Relaxed structures from a DFT study of Si2H6 adsorbed on Mo(321)

They can include metastable forms and reference structures, such as a clean host or a free molecule. Learned potentials proposed many of the starting structures, and made any amorphous part.

A slab (H6Mo66Si2), relaxed in rev-vdW-DF2 with the first 30 atoms held:
74
Lattice="9.9571 0 0 -1.9914 11.1768 0 0 0 25" pbc="T T F"
Mo 0 0 6
Mo 7.966 1.863 6
Mo 5.974 3.726 6
Mo 3.983 5.588 6
Mo 1.991 7.451 6
Mo 0 9.314 6
Mo 2.987 0.532 6.841
Mo 0.996 2.395 6.841
Mo 8.961 4.258 6.841
Mo 6.97 6.121 6.841
Mo 4.978 7.983 6.841
Mo 2.987 9.846 6.841
Mo 5.974 1.065 7.683
Mo 3.983 2.927 7.683
Mo 1.991 4.79 7.683
Mo 0 6.653 7.683
Mo 7.966 8.516 7.683
Mo 5.974 10.379 7.683
Mo 8.961 1.597 8.525
Mo 6.97 3.46 8.525
Mo 4.978 5.322 8.525
Mo 2.987 7.185 8.525
Mo 0.996 9.048 8.525
Mo -0.996 10.911 8.525
Mo 3.983 0.266 9.366
Mo 1.991 2.129 9.366
Mo 0 3.992 9.366
Mo 7.966 5.854 9.366
Mo 5.974 7.717 9.366
Mo 3.983 9.58 9.366
Mo 6.995 0.796 10.215
Mo 5.008 2.66 10.216
Mo 3.016 4.52 10.223
Mo 1.013 6.379 10.221
Mo -0.978 8.242 10.218
Mo 6.987 10.107 10.215
Mo 4.002 6.906 11.042
Mo 2.018 8.755 11.039
Mo 0.046 1.302 11.068
Mo 8.009 3.171 11.065
Mo 6.018 5.045 11.082
Mo 0.037 10.617 11.065
Mo 3.032 1.841 11.899
Mo 1.035 3.699 11.899
Mo -0.963 5.579 11.917
Mo 6.988 7.468 11.892
Mo 5.004 9.312 11.904
Mo 3.01 11.163 11.89
Mo 8.03 0.517 12.787
Mo 6.001 2.378 12.773
Mo 4 4.245 12.76
Mo 2.011 6.101 12.761
Mo 0.049 7.973 12.757
Mo 8.044 9.802 12.77
Mo 0.996 1.085 13.48
Mo 8.947 2.95 13.481
Mo 6.979 4.764 13.478
Mo 5.005 6.631 13.511
Mo 2.984 8.541 13.507
Mo 0.999 10.43 13.481
Mo 3.976 1.574 14.246
Mo 1.97 3.421 14.214
Mo 0 5.285 14.229
Mo 7.962 7.158 14.26
Mo 5.952 9.11 14.328
Mo 3.922 10.98 14.315
H 5.824 11.09 14.662
H 4.875 5.988 15.272
H 2.708 7.948 15.262
H 7.578 6.413 15.921
Si 5.982 7.116 15.877
Si 3.884 8.965 15.86
H 5.725 6.721 17.298
H 3.56 8.655 17.293

A slab (H6Mo66Si2), relaxed in rev-vdW-DF2 with the first 30 atoms held:
74
Lattice="9.9571 0 0 -1.9914 11.1768 0 0 0 25" pbc="T T F"
Mo 0 0 6
Mo 7.966 1.863 6
Mo 5.974 3.726 6
Mo 3.983 5.588 6
Mo 1.991 7.451 6
Mo 0 9.314 6
Mo 2.987 0.532 6.841
Mo 0.996 2.395 6.841
Mo 8.961 4.258 6.841
Mo 6.97 6.121 6.841
Mo 4.978 7.983 6.841
Mo 2.987 9.846 6.841
Mo 5.974 1.065 7.683
Mo 3.983 2.927 7.683
Mo 1.991 4.79 7.683
Mo 0 6.653 7.683
Mo 7.966 8.516 7.683
Mo 5.974 10.379 7.683
Mo 8.961 1.597 8.525
Mo 6.97 3.46 8.525
Mo 4.978 5.322 8.525
Mo 2.987 7.185 8.525
Mo 0.996 9.048 8.525
Mo -0.996 10.911 8.525
Mo 3.983 0.266 9.366
Mo 1.991 2.129 9.366
Mo 0 3.992 9.366
Mo 7.966 5.854 9.366
Mo 5.974 7.717 9.366
Mo 3.983 9.58 9.366
Mo 6.995 0.798 10.215
Mo 5.003 2.656 10.221
Mo 3.005 4.517 10.222
Mo 1.014 6.379 10.214
Mo -0.976 8.241 10.212
Mo 6.992 10.104 10.214
Mo 5.997 5.027 11.027
Mo 0.04 1.312 11.068
Mo 8.009 3.179 11.081
Mo 4.031 6.896 11.076
Mo 2.032 8.753 11.072
Mo 0.039 10.615 11.069
Mo 3.015 1.836 11.904
Mo 1.031 3.714 11.924
Mo -0.96 5.596 11.879
Mo 7.002 7.419 11.912
Mo 5.003 9.312 11.884
Mo 3.027 11.153 11.902
Mo 7.989 0.53 12.768
Mo 5.985 2.37 12.761
Mo 4.006 4.242 12.763
Mo 2.063 6.112 12.764
Mo 0.044 7.939 12.788
Mo 7.995 9.817 12.755
Mo 0.963 1.075 13.481
Mo 8.954 2.917 13.5
Mo 6.952 4.779 13.506
Mo 4.983 6.705 13.461
Mo 2.969 8.554 13.491
Mo 0.963 10.384 13.48
Mo 3.942 1.567 14.212
Mo 1.99 3.434 14.242
Mo 3.984 10.879 14.23
Mo 0.036 5.302 14.272
Mo 7.941 7.269 14.33
Mo 5.95 9.096 14.259
H 6.323 4.603 15.203
H 7.398 8.524 15.695
Si 7.967 4.951 15.776
H -0.288 5.008 16.076
Si 7.175 7.166 16.723
H 7.716 4.268 17.089
H 5.742 7.119 17.155
H 7.992 7.637 17.886

A slab (H6Mo66Si2), relaxed in rev-vdW-DF2 with the first 30 atoms held:
74
Lattice="9.9571 0 0 -1.9914 11.1768 0 0 0 25" pbc="T T F"
Mo 0 0 6
Mo 7.966 1.863 6
Mo 5.974 3.726 6
Mo 3.983 5.588 6
Mo 1.991 7.451 6
Mo 0 9.314 6
Mo 2.987 0.532 6.841
Mo 0.996 2.395 6.841
Mo 8.961 4.258 6.841
Mo 6.97 6.121 6.841
Mo 4.978 7.983 6.841
Mo 2.987 9.846 6.841
Mo 5.974 1.065 7.683
Mo 3.983 2.927 7.683
Mo 1.991 4.79 7.683
Mo 0 6.653 7.683
Mo 7.966 8.516 7.683
Mo 5.974 10.379 7.683
Mo 8.961 1.597 8.525
Mo 6.97 3.46 8.525
Mo 4.978 5.322 8.525
Mo 2.987 7.185 8.525
Mo 0.996 9.048 8.525
Mo -0.996 10.911 8.525
Mo 3.983 0.266 9.366
Mo 1.991 2.129 9.366
Mo 0 3.992 9.366
Mo 7.966 5.854 9.366
Mo 5.974 7.717 9.366
Mo 3.983 9.58 9.366
Mo 6.979 0.804 10.24
Mo 4.997 2.653 10.233
Mo 3.002 4.525 10.193
Mo 1.004 6.382 10.188
Mo -0.987 8.25 10.216
Mo 6.986 10.118 10.215
Mo 0.026 1.304 11.06
Mo 8.012 3.181 11.085
Mo 6.021 5.037 11.067
Mo 4.022 6.9 11.051
Mo 2.044 8.77 11.062
Mo 0.034 10.626 11.065
Mo 3 1.846 11.883
Mo 1.028 3.702 11.897
Mo -0.936 5.592 11.889
Mo 7.002 7.447 11.862
Mo 5.015 9.287 11.921
Mo 3.016 11.152 11.934
Mo 3.967 4.253 12.722
Mo 1.97 6.135 12.674
Mo 7.981 0.524 12.774
Mo 0.008 7.999 12.752
Mo 7.956 9.838 12.78
Mo 6.015 2.382 12.87
Mo 0.976 1.06 13.498
Mo 8.99 2.961 13.498
Mo 7.004 4.804 13.507
Mo 2.97 8.512 13.528
Mo 0.951 10.313 13.458
Mo 5.01 6.638 13.591
Mo 5.949 9.044 14.25
Mo 3.973 1.572 14.309
Mo 2.022 3.476 14.293
Mo -0.007 5.346 14.254
Mo 7.954 7.156 14.283
Mo 3.91 10.868 14.271
Si 2.941 5.863 14.949
Si 5.082 3.843 14.997
H 2.097 1.734 15.084
H 6.119 7.345 15.157
H 4.866 0.551 15.618
H -0.83 6.411 15.577
H 2.984 6.101 16.437
H 5.258 4.144 16.46
